Relaxed crystal structures

Hf15WO32 (P1), relaxed in r2SCAN:
{"group": "P1", "cell": {"a": 8.475, "b": 8.464, "c": 9.481, "alpha": 110.8, "beta": 108.05, "gamma": 104.73}, "sites": [["W", "1a", 0.1701, 0.9118, 0.0394], ["Hf", "1a", 0.8332, 0.0896, 0.9652], ["Hf", "1a", 0.3737, 0.8835, 0.7176], ["Hf", "1a", 0.6257, 0.1182, 0.2848], ["Hf", "1a", 0.6666, 0.9096, 0.534], ["Hf", "1a", 0.3331, 0.0908, 0.4661], ["Hf", "1a", 0.8764, 0.8833, 0.2142], ["Hf", "1a", 0.125, 0.1152, 0.7853], ["Hf", "1a", 0.6669, 0.4089, 0.034], ["Hf", "1a", 0.3325, 0.5915, 0.9649], ["Hf", "1a", 0.8762, 0.3855, 0.7178], ["Hf", "1a", 0.125, 0.6169, 0.2835], ["Hf", "1a", 0.167, 0.4093, 0.534], ["Hf", "1a", 0.8334, 0.5916, 0.466], ["Hf", "1a", 0.3756, 0.382, 0.2157], ["Hf", "1a", 0.6253, 0.6176, 0.7838], ["O", "1a", 0.6321, 0.3454, 0.2347], ["O", "1a", 0.3676, 0.6547, 0.7653], ["O", "1a", 0.6096, 0.648, 0.0152], ["O", "1a", 0.3892, 0.3525, 0.9847], ["O", "1a", 0.4058, 0.8719, 0.1083], ["O", "1a", 0.5893, 0.132, 0.8876], ["O", "1a", 0.7555, 0.0483, 0.1368], ["O", "1a", 0.243, 0.9504, 0.8631], ["O", "1a", 0.132, 0.349, 0.7379], ["O", "1a", 0.8691, 0.6554, 0.2647], ["O", "1a", 0.1102, 0.6469, 0.5147], ["O", "1a", 0.8894, 0.3522, 0.4845], ["O", "1a", 0.9105, 0.8685, 0.6105], ["O", "1a", 0.088, 0.1311, 0.3901], ["O", "1a", 0.2554, 0.0493, 0.6388], ["O", "1a", 0.7394, 0.9477, 0.3582], ["O", "1a", 0.1321, 0.8449, 0.2309], ["O", "1a", 0.8699, 0.1553, 0.7673], ["O", "1a", 0.1131, 0.1429, 0.0189], ["O", "1a", 0.8897, 0.8508, 0.9822], ["O", "1a", 0.9119, 0.3675, 0.1124], ["O", "1a", 0.0879, 0.6389, 0.8909], ["O", "1a", 0.2558, 0.5488, 0.1367], ["O", "1a", 0.7442, 0.4516, 0.8631], ["O", "1a", 0.6311, 0.845, 0.734], ["O", "1a", 0.368, 0.1553, 0.2682], ["O", "1a", 0.6122, 0.1487, 0.5171], ["O", "1a", 0.3884, 0.8533, 0.4841], ["O", "1a", 0.4112, 0.3681, 0.6131], ["O", "1a", 0.5882, 0.6317, 0.3873], ["O", "1a", 0.7547, 0.5477, 0.6363], ["O", "1a", 0.2442, 0.4509, 0.3622]]}

Hf15TcO32 (P1), relaxed in r2SCAN:
{"group": "P1", "cell": {"a": 8.469, "b": 8.535, "c": 9.442, "alpha": 110.83, "beta": 107.51, "gamma": 105.37}, "sites": [["Tc", "1a", 0.1763, 0.8875, 0.04], ["Hf", "1a", 0.8371, 0.0938, 0.966], ["Hf", "1a", 0.3743, 0.8844, 0.7225], ["Hf", "1a", 0.6256, 0.119, 0.2824], ["Hf", "1a", 0.6624, 0.9036, 0.5289], ["Hf", "1a", 0.3332, 0.0922, 0.469], ["Hf", "1a", 0.8777, 0.8844, 0.2139], ["Hf", "1a", 0.1201, 0.1144, 0.7858], ["Hf", "1a", 0.6694, 0.4099, 0.0345], ["Hf", "1a", 0.3358, 0.5843, 0.9639], ["Hf", "1a", 0.8713, 0.3776, 0.7123], ["Hf", "1a", 0.1273, 0.6165, 0.2858], ["Hf", "1a", 0.1674, 0.4087, 0.5346], ["Hf", "1a", 0.8329, 0.592, 0.4657], ["Hf", "1a", 0.3704, 0.3761, 0.2114], ["Hf", "1a", 0.6287, 0.6198, 0.7838], ["O", "1a", 0.6319, 0.3453, 0.2354], ["O", "1a", 0.3666, 0.6523, 0.765], ["O", "1a", 0.6142, 0.65, 0.0145], ["O", "1a", 0.3928, 0.3544, 0.984], ["O", "1a", 0.412, 0.8672, 0.1052], ["O", "1a", 0.5885, 0.1317, 0.8922], ["O", "1a", 0.7607, 0.0502, 0.1387], ["O", "1a", 0.2345, 0.9474, 0.869], ["O", "1a", 0.1309, 0.3442, 0.7369], ["O", "1a", 0.8702, 0.6573, 0.2656], ["O", "1a", 0.1107, 0.6472, 0.5172], ["O", "1a", 0.889, 0.3494, 0.4823], ["O", "1a", 0.9087, 0.8679, 0.6089], ["O", "1a", 0.0898, 0.1293, 0.3936], ["O", "1a", 0.2603, 0.0504, 0.6448], ["O", "1a", 0.7365, 0.9462, 0.3555], ["O", "1a", 0.1353, 0.8428, 0.2324], ["O", "1a", 0.8589, 0.1492, 0.7571], ["O", "1a", 0.1088, 0.175, 0.015], ["O", "1a", 0.9026, 0.8608, 0.9866], ["O", "1a", 0.9115, 0.3713, 0.1127], ["O", "1a", 0.089, 0.6267, 0.8878], ["O", "1a", 0.2666, 0.5596, 0.1449], ["O", "1a", 0.7433, 0.4502, 0.8606], ["O", "1a", 0.6317, 0.8455, 0.7373], ["O", "1a", 0.3599, 0.1473, 0.2581], ["O", "1a", 0.6077, 0.1479, 0.5114], ["O", "1a", 0.3892, 0.8543, 0.4889], ["O", "1a", 0.4134, 0.3701, 0.6121], ["O", "1a", 0.5871, 0.6277, 0.3891], ["O", "1a", 0.7599, 0.549, 0.6388], ["O", "1a", 0.2408, 0.4482, 0.3609]]}

Hf15ReO32 (P1), relaxed in r2SCAN:
{"group": "P1", "cell": {"a": 8.458, "b": 8.462, "c": 9.479, "alpha": 110.79, "beta": 107.95, "gamma": 104.76}, "sites": [["Re", "1a", 0.1724, 0.9118, 0.0403], ["Hf", "1a", 0.8333, 0.0893, 0.9652], ["Hf", "1a", 0.3736, 0.8835, 0.7182], ["Hf", "1a", 0.6268, 0.1194, 0.2862], ["Hf", "1a", 0.6667, 0.9095, 0.5337], ["Hf", "1a", 0.333, 0.0906, 0.466], ["Hf", "1a", 0.8781, 0.8837, 0.2134], ["Hf", "1a", 0.1248, 0.1154, 0.7855], ["Hf", "1a", 0.667, 0.4089, 0.0343], ["Hf", "1a", 0.3319, 0.591, 0.9646], ["Hf", "1a", 0.8767, 0.3865, 0.7187], ["Hf", "1a", 0.1253, 0.6169, 0.2835], ["Hf", "1a", 0.1674, 0.4094, 0.5343], ["Hf", "1a", 0.8335, 0.592, 0.4662], ["Hf", "1a", 0.3756, 0.3809, 0.2157], ["Hf", "1a", 0.6254, 0.6177, 0.784], ["O", "1a", 0.6325, 0.3457, 0.2351], ["O", "1a", 0.3677, 0.655, 0.7659], ["O", "1a", 0.6097, 0.6489, 0.0155], ["O", "1a", 0.3892, 0.3523, 0.9847], ["O", "1a", 0.4027, 0.873, 0.1099], ["O", "1a", 0.5887, 0.1315, 0.8889], ["O", "1a", 0.7552, 0.0475, 0.1364], ["O", "1a", 0.2403, 0.949, 0.8633], ["O", "1a", 0.1325, 0.3497, 0.7387], ["O", "1a", 0.8697, 0.6556, 0.2644], ["O", "1a", 0.1104, 0.6469, 0.5148], ["O", "1a", 0.8892, 0.3516, 0.4843], ["O", "1a", 0.9103, 0.8687, 0.6099], ["O", "1a", 0.0879, 0.131, 0.3916], ["O", "1a", 0.2559, 0.0495, 0.6401], ["O", "1a", 0.738, 0.9461, 0.3565], ["O", "1a", 0.1335, 0.8451, 0.2309], ["O", "1a", 0.8703, 0.1555, 0.7679], ["O", "1a", 0.1135, 0.141, 0.0188], ["O", "1a", 0.8912, 0.8501, 0.9808], ["O", "1a", 0.9121, 0.3673, 0.112], ["O", "1a", 0.0875, 0.6388, 0.8915], ["O", "1a", 0.2564, 0.5486, 0.1369], ["O", "1a", 0.7426, 0.4504, 0.8625], ["O", "1a", 0.6311, 0.8452, 0.7343], ["O", "1a", 0.3693, 0.1562, 0.2708], ["O", "1a", 0.6128, 0.1488, 0.5179], ["O", "1a", 0.3882, 0.853, 0.4845], ["O", "1a", 0.4113, 0.3684, 0.6132], ["O", "1a", 0.5877, 0.6312, 0.3876], ["O", "1a", 0.7553, 0.5479, 0.6366], ["O", "1a", 0.2435, 0.4499, 0.3617]]}

Hf15VO32 (P1), relaxed in r2SCAN:
{"group": "P1", "cell": {"a": 8.45, "b": 8.481, "c": 9.448, "alpha": 111.03, "beta": 107.82, "gamma": 104.9}, "sites": [["V", "1a", 0.177, 0.9045, 0.0279], ["Hf", "1a", 0.8368, 0.089, 0.966], ["Hf", "1a", 0.3768, 0.8831, 0.7174], ["Hf", "1a", 0.6243, 0.1162, 0.2824], ["Hf", "1a", 0.6669, 0.9079, 0.531], ["Hf", "1a", 0.331, 0.0887, 0.4635], ["Hf", "1a", 0.8804, 0.8817, 0.2118], ["Hf", "1a", 0.1236, 0.1198, 0.7863], ["Hf", "1a", 0.6668, 0.408, 0.0343], ["Hf", "1a", 0.3343, 0.5938, 0.9678], ["Hf", "1a", 0.8748, 0.3858, 0.7172], ["Hf", "1a", 0.1248, 0.618, 0.2834], ["Hf", "1a", 0.1677, 0.4099, 0.534], ["Hf", "1a", 0.833, 0.5914, 0.4655], ["Hf", "1a", 0.372, 0.3768, 0.2135], ["Hf", "1a", 0.627, 0.6191, 0.7851], ["O", "1a", 0.6306, 0.3436, 0.235], ["O", "1a", 0.3674, 0.6559, 0.7664], ["O", "1a", 0.6109, 0.6487, 0.0153], ["O", "1a", 0.3897, 0.3522, 0.9839], ["O", "1a", 0.4042, 0.8707, 0.106], ["O", "1a", 0.5878, 0.13, 0.8907], ["O", "1a", 0.7574, 0.0464, 0.136], ["O", "1a", 0.2409, 0.951, 0.8723], ["O", "1a", 0.1312, 0.3525, 0.7403], ["O", "1a", 0.8678, 0.6541, 0.2646], ["O", "1a", 0.1115, 0.6495, 0.5172], ["O", "1a", 0.8899, 0.3526, 0.4842], ["O", "1a", 0.9122, 0.8694, 0.6119], ["O", "1a", 0.0878, 0.1312, 0.3927], ["O", "1a", 0.2583, 0.0499, 0.6426], ["O", "1a", 0.7381, 0.9456, 0.3556], ["O", "1a", 0.1333, 0.8444, 0.2347], ["O", "1a", 0.8666, 0.155, 0.7639], ["O", "1a", 0.1118, 0.1497, 0.0154], ["O", "1a", 0.8987, 0.8528, 0.9831], ["O", "1a", 0.9116, 0.3675, 0.1123], ["O", "1a", 0.0887, 0.6457, 0.8981], ["O", "1a", 0.2569, 0.5494, 0.1377], ["O", "1a", 0.7425, 0.4496, 0.862], ["O", "1a", 0.6318, 0.8448, 0.7348], ["O", "1a", 0.3591, 0.1435, 0.2556], ["O", "1a", 0.6108, 0.1496, 0.5145], ["O", "1a", 0.3906, 0.8538, 0.4864], ["O", "1a", 0.4119, 0.3691, 0.6115], ["O", "1a", 0.5876, 0.6297, 0.3874], ["O", "1a", 0.757, 0.549, 0.6378], ["O", "1a", 0.2433, 0.4503, 0.362]]}

Hf15ZrO32 (P1), relaxed in r2SCAN:
{"group": "P1", "cell": {"a": 8.497, "b": 8.497, "c": 9.491, "alpha": 110.9, "beta": 108.07, "gamma": 104.81}, "sites": [["Zr", "1a", 0.1663, 0.9089, 0.0331], ["Hf", "1a", 0.8329, 0.0911, 0.9661], ["Hf", "1a", 0.3754, 0.8827, 0.7155], ["Hf", "1a", 0.6251, 0.1174, 0.2842], ["Hf", "1a", 0.6669, 0.909, 0.534], ["Hf", "1a", 0.3331, 0.091, 0.466], ["Hf", "1a", 0.8749, 0.8829, 0.2164], ["Hf", "1a", 0.125, 0.1174, 0.7836], ["Hf", "1a", 0.6668, 0.4091, 0.034], ["Hf", "1a", 0.3334, 0.5907, 0.9661], ["Hf", "1a", 0.8745, 0.3821, 0.7155], ["Hf", "1a", 0.1248, 0.6171, 0.2841], ["Hf", "1a", 0.1668, 0.409, 0.534], ["Hf", "1a", 0.8331, 0.5909, 0.466], ["Hf", "1a", 0.3751, 0.3831, 0.2161], ["Hf", "1a", 0.6248, 0.617, 0.7839], ["O", "1a", 0.6319, 0.3452, 0.2346], ["O", "1a", 0.3681, 0.6549, 0.7652], ["O", "1a", 0.6104, 0.6469, 0.0152], ["O", "1a", 0.3896, 0.3529, 0.9848], ["O", "1a", 0.4124, 0.868, 0.1131], ["O", "1a", 0.589, 0.1318, 0.887], ["O", "1a", 0.7557, 0.049, 0.1377], ["O", "1a", 0.2456, 0.9525, 0.8624], ["O", "1a", 0.1319, 0.3447, 0.7343], ["O", "1a", 0.8676, 0.6545, 0.2653], ["O", "1a", 0.1104, 0.6472, 0.5152], ["O", "1a", 0.8896, 0.353, 0.4848], ["O", "1a", 0.9113, 0.8681, 0.6131], ["O", "1a", 0.089, 0.1321, 0.3869], ["O", "1a", 0.2554, 0.0483, 0.6369], ["O", "1a", 0.7452, 0.9522, 0.3634], ["O", "1a", 0.1314, 0.8452, 0.2361], ["O", "1a", 0.8679, 0.1547, 0.765], ["O", "1a", 0.1102, 0.1482, 0.0149], ["O", "1a", 0.888, 0.8529, 0.985], ["O", "1a", 0.9111, 0.3683, 0.1128], ["O", "1a", 0.0891, 0.6306, 0.8866], ["O", "1a", 0.2556, 0.5487, 0.1374], ["O", "1a", 0.7448, 0.4518, 0.8629], ["O", "1a", 0.632, 0.8452, 0.7346], ["O", "1a", 0.3691, 0.1558, 0.2662], ["O", "1a", 0.6105, 0.1471, 0.5153], ["O", "1a", 0.3899, 0.8528, 0.4847], ["O", "1a", 0.411, 0.3682, 0.6129], ["O", "1a", 0.589, 0.6318, 0.3872], ["O", "1a", 0.7555, 0.5484, 0.6373], ["O", "1a", 0.2448, 0.4518, 0.3629]]}

Hf15NbO32 (P1), relaxed in r2SCAN:
{"group": "P1", "cell": {"a": 8.468, "b": 8.49, "c": 9.486, "alpha": 110.95, "beta": 107.86, "gamma": 104.8}, "sites": [["Nb", "1a", 0.1708, 0.9112, 0.035], ["Hf", "1a", 0.8335, 0.0899, 0.9654], ["Hf", "1a", 0.3754, 0.883, 0.7159], ["Hf", "1a", 0.6267, 0.1183, 0.2852], ["Hf", "1a", 0.6671, 0.9091, 0.5329], ["Hf", "1a", 0.3326, 0.0904, 0.4654], ["Hf", "1a", 0.8778, 0.8829, 0.2139], ["Hf", "1a", 0.1243, 0.118, 0.784], ["Hf", "1a", 0.6666, 0.4089, 0.0339], ["Hf", "1a", 0.3323, 0.5914, 0.9661], ["Hf", "1a", 0.8751, 0.3843, 0.717], ["Hf", "1a", 0.1246, 0.617, 0.2837], ["Hf", "1a", 0.1672, 0.4092, 0.534], ["Hf", "1a", 0.833, 0.5913, 0.4659], ["Hf", "1a", 0.3751, 0.3819, 0.2158], ["Hf", "1a", 0.6246, 0.6173, 0.784], ["O", "1a", 0.6323, 0.3453, 0.235], ["O", "1a", 0.3672, 0.6556, 0.7659], ["O", "1a", 0.61, 0.6483, 0.0153], ["O", "1a", 0.3893, 0.3527, 0.9846], ["O", "1a", 0.4075, 0.8704, 0.1131], ["O", "1a", 0.588, 0.1306, 0.8894], ["O", "1a", 0.7569, 0.0481, 0.1371], ["O", "1a", 0.2414, 0.9514, 0.8635], ["O", "1a", 0.1323, 0.3476, 0.7366], ["O", "1a", 0.8681, 0.6544, 0.2641], ["O", "1a", 0.1104, 0.6477, 0.5154], ["O", "1a", 0.8896, 0.3523, 0.4845], ["O", "1a", 0.9113, 0.8687, 0.6111], ["O", "1a", 0.0885, 0.1316, 0.39], ["O", "1a", 0.2572, 0.0498, 0.6394], ["O", "1a", 0.7423, 0.9488, 0.3594], ["O", "1a", 0.1333, 0.8452, 0.235], ["O", "1a", 0.868, 0.1547, 0.7653], ["O", "1a", 0.1116, 0.1464, 0.0156], ["O", "1a", 0.8898, 0.8488, 0.9805], ["O", "1a", 0.9115, 0.3678, 0.1111], ["O", "1a", 0.0867, 0.633, 0.8925], ["O", "1a", 0.2575, 0.5494, 0.1386], ["O", "1a", 0.7404, 0.4484, 0.8605], ["O", "1a", 0.6315, 0.8451, 0.7344], ["O", "1a", 0.369, 0.1546, 0.2667], ["O", "1a", 0.6111, 0.1473, 0.5155], ["O", "1a", 0.3896, 0.8526, 0.4851], ["O", "1a", 0.4108, 0.3686, 0.6117], ["O", "1a", 0.5884, 0.6312, 0.3878], ["O", "1a", 0.7562, 0.5486, 0.6374], ["O", "1a", 0.2431, 0.4502, 0.3617]]}

Hf15TaO32 (P1), relaxed in r2SCAN:
{"group": "P1", "cell": {"a": 8.461, "b": 8.487, "c": 9.483, "alpha": 110.95, "beta": 107.76, "gamma": 104.82}, "sites": [["Ta", "1a", 0.1699, 0.9118, 0.0371], ["Hf", "1a", 0.8334, 0.09, 0.9648], ["Hf", "1a", 0.3751, 0.8832, 0.7167], ["Hf", "1a", 0.627, 0.1178, 0.2849], ["Hf", "1a", 0.6671, 0.9092, 0.5326], ["Hf", "1a", 0.333, 0.0905, 0.4659], ["Hf", "1a", 0.8788, 0.8833, 0.2133], ["Hf", "1a", 0.124, 0.1177, 0.7841], ["Hf", "1a", 0.6668, 0.4091, 0.034], ["Hf", "1a", 0.3324, 0.5917, 0.9663], ["Hf", "1a", 0.8756, 0.3851, 0.7172], ["Hf", "1a", 0.1247, 0.6167, 0.2839], ["Hf", "1a", 0.1674, 0.409, 0.5343], ["Hf", "1a", 0.8332, 0.5913, 0.4659], ["Hf", "1a", 0.3755, 0.3823, 0.2159], ["Hf", "1a", 0.6243, 0.6173, 0.7839], ["O", "1a", 0.6327, 0.3454, 0.2354], ["O", "1a", 0.367, 0.6554, 0.7661], ["O", "1a", 0.61, 0.6486, 0.0155], ["O", "1a", 0.3894, 0.3526, 0.9847], ["O", "1a", 0.4066, 0.8708, 0.1127], ["O", "1a", 0.588, 0.1305, 0.8902], ["O", "1a", 0.7582, 0.048, 0.1369], ["O", "1a", 0.2401, 0.9504, 0.8644], ["O", "1a", 0.1325, 0.3486, 0.7376], ["O", "1a", 0.8689, 0.6548, 0.2638], ["O", "1a", 0.1106, 0.6479, 0.5157], ["O", "1a", 0.8898, 0.3519, 0.4842], ["O", "1a", 0.9111, 0.8689, 0.6105], ["O", "1a", 0.089, 0.1311, 0.3916], ["O", "1a", 0.258, 0.0503, 0.6406], ["O", "1a", 0.7419, 0.948, 0.3584], ["O", "1a", 0.1345, 0.8444, 0.233], ["O", "1a", 0.8678, 0.1547, 0.7651], ["O", "1a", 0.1116, 0.1458, 0.0156], ["O", "1a", 0.8896, 0.8457, 0.9774], ["O", "1a", 0.9116, 0.3678, 0.1105], ["O", "1a", 0.0863, 0.6345, 0.8941], ["O", "1a", 0.2582, 0.5497, 0.1391], ["O", "1a", 0.7394, 0.4476, 0.8599], ["O", "1a", 0.6311, 0.8452, 0.7342], ["O", "1a", 0.368, 0.1537, 0.2659], ["O", "1a", 0.6113, 0.1474, 0.5153], ["O", "1a", 0.3892, 0.8526, 0.4852], ["O", "1a", 0.411, 0.3685, 0.6113], ["O", "1a", 0.5884, 0.6312, 0.388], ["O", "1a", 0.7562, 0.5484, 0.6371], ["O", "1a", 0.2422, 0.4493, 0.3611]]}

Hf15TaO32 (P1), relaxed in r2SCAN0:
{"group": "P1", "cell": {"a": 8.439, "b": 8.461, "c": 9.444, "alpha": 110.86, "beta": 107.87, "gamma": 104.88}, "sites": [["Ta", "1a", 0.1701, 0.911, 0.0366], ["Hf", "1a", 0.8339, 0.0907, 0.9651], ["Hf", "1a", 0.3743, 0.8829, 0.7166], ["Hf", "1a", 0.6276, 0.1183, 0.2849], ["Hf", "1a", 0.6667, 0.9084, 0.5328], ["Hf", "1a", 0.3333, 0.0913, 0.4658], ["Hf", "1a", 0.8775, 0.8827, 0.2136], ["Hf", "1a", 0.125, 0.1181, 0.7843], ["Hf", "1a", 0.6665, 0.4083, 0.0339], ["Hf", "1a", 0.3327, 0.5925, 0.9664], ["Hf", "1a", 0.8748, 0.3844, 0.7173], ["Hf", "1a", 0.1256, 0.6171, 0.2838], ["Hf", "1a", 0.1669, 0.4083, 0.5342], ["Hf", "1a", 0.8335, 0.5922, 0.466], ["Hf", "1a", 0.3747, 0.3818, 0.2159], ["Hf", "1a", 0.6253, 0.6177, 0.7839], ["O", "1a", 0.6325, 0.346, 0.2354], ["O", "1a", 0.3672, 0.6549, 0.7657], ["O", "1a", 0.6104, 0.6482, 0.0152], ["O", "1a", 0.3892, 0.3532, 0.9849], ["O", "1a", 0.4071, 0.871, 0.1129], ["O", "1a", 0.5884, 0.1304, 0.8899], ["O", "1a", 0.7583, 0.0482, 0.1373], ["O", "1a", 0.2405, 0.9511, 0.864], ["O", "1a", 0.1323, 0.3487, 0.7373], ["O", "1a", 0.8689, 0.6543, 0.2639], ["O", "1a", 0.1108, 0.6474, 0.5153], ["O", "1a", 0.8895, 0.3526, 0.4848], ["O", "1a", 0.911, 0.8692, 0.6107], ["O", "1a", 0.0889, 0.1309, 0.391], ["O", "1a", 0.258, 0.05, 0.64], ["O", "1a", 0.7417, 0.9484, 0.3588], ["O", "1a", 0.134, 0.8453, 0.2338], ["O", "1a", 0.8682, 0.1542, 0.7651], ["O", "1a", 0.1119, 0.1455, 0.0155], ["O", "1a", 0.8893, 0.8476, 0.9793], ["O", "1a", 0.9114, 0.3681, 0.1107], ["O", "1a", 0.0864, 0.6333, 0.8938], ["O", "1a", 0.2583, 0.5494, 0.139], ["O", "1a", 0.7393, 0.448, 0.8598], ["O", "1a", 0.6311, 0.8458, 0.7345], ["O", "1a", 0.3689, 0.1535, 0.2658], ["O", "1a", 0.6115, 0.1469, 0.5151], ["O", "1a", 0.389, 0.8531, 0.4853], ["O", "1a", 0.4107, 0.3688, 0.6113], ["O", "1a", 0.5887, 0.631, 0.388], ["O", "1a", 0.7565, 0.5484, 0.6373], ["O", "1a", 0.2423, 0.4499, 0.3613]]}

Hf15MoO32 (P1), relaxed in r2SCAN:
{"group": "P1", "cell": {"a": 8.475, "b": 8.465, "c": 9.479, "alpha": 110.81, "beta": 108.07, "gamma": 104.72}, "sites": [["Mo", "1a", 0.1708, 0.9114, 0.039], ["Hf", "1a", 0.8334, 0.0894, 0.9654], ["Hf", "1a", 0.3739, 0.8834, 0.7175], ["Hf", "1a", 0.6257, 0.1183, 0.2849], ["Hf", "1a", 0.6668, 0.9096, 0.5341], ["Hf", "1a", 0.3328, 0.0906, 0.4658], ["Hf", "1a", 0.8763, 0.8831, 0.2141], ["Hf", "1a", 0.1253, 0.1154, 0.7855], ["Hf", "1a", 0.6669, 0.4088, 0.034], ["Hf", "1a", 0.3324, 0.5918, 0.965], ["Hf", "1a", 0.8761, 0.3853, 0.7177], ["Hf", "1a", 0.125, 0.617, 0.2835], ["Hf", "1a", 0.167, 0.4093, 0.534], ["Hf", "1a", 0.8334, 0.5917, 0.466], ["Hf", "1a", 0.3755, 0.382, 0.2158], ["Hf", "1a", 0.6253, 0.6176, 0.7838], ["O", "1a", 0.6321, 0.3455, 0.2348], ["O", "1a", 0.3678, 0.6548, 0.7653], ["O", "1a", 0.6097, 0.648, 0.0151], ["O", "1a", 0.3893, 0.3527, 0.9848], ["O", "1a", 0.4066, 0.8718, 0.1086], ["O", "1a", 0.5891, 0.1318, 0.8876], ["O", "1a", 0.7552, 0.0482, 0.1367], ["O", "1a", 0.2427, 0.9505, 0.863], ["O", "1a", 0.1319, 0.3488, 0.7376], ["O", "1a", 0.8689, 0.6551, 0.2648], ["O", "1a", 0.1103, 0.647, 0.5148], ["O", "1a", 0.8894, 0.3524, 0.4846], ["O", "1a", 0.9106, 0.8685, 0.611], ["O", "1a", 0.088, 0.1313, 0.3895], ["O", "1a", 0.2553, 0.0492, 0.6386], ["O", "1a", 0.7399, 0.9481, 0.3587], ["O", "1a", 0.1319, 0.8454, 0.2321], ["O", "1a", 0.8701, 0.1555, 0.7675], ["O", "1a", 0.1133, 0.1427, 0.0188], ["O", "1a", 0.8899, 0.8517, 0.9826], ["O", "1a", 0.9119, 0.3674, 0.1126], ["O", "1a", 0.0884, 0.6387, 0.8905], ["O", "1a", 0.2554, 0.5484, 0.1364], ["O", "1a", 0.7446, 0.4518, 0.8633], ["O", "1a", 0.6312, 0.845, 0.7341], ["O", "1a", 0.3684, 0.155, 0.2676], ["O", "1a", 0.6122, 0.1487, 0.5171], ["O", "1a", 0.3886, 0.8533, 0.4843], ["O", "1a", 0.4112, 0.3681, 0.6131], ["O", "1a", 0.5882, 0.6318, 0.3873], ["O", "1a", 0.7547, 0.5477, 0.6364], ["O", "1a", 0.2446, 0.4512, 0.3624]]}
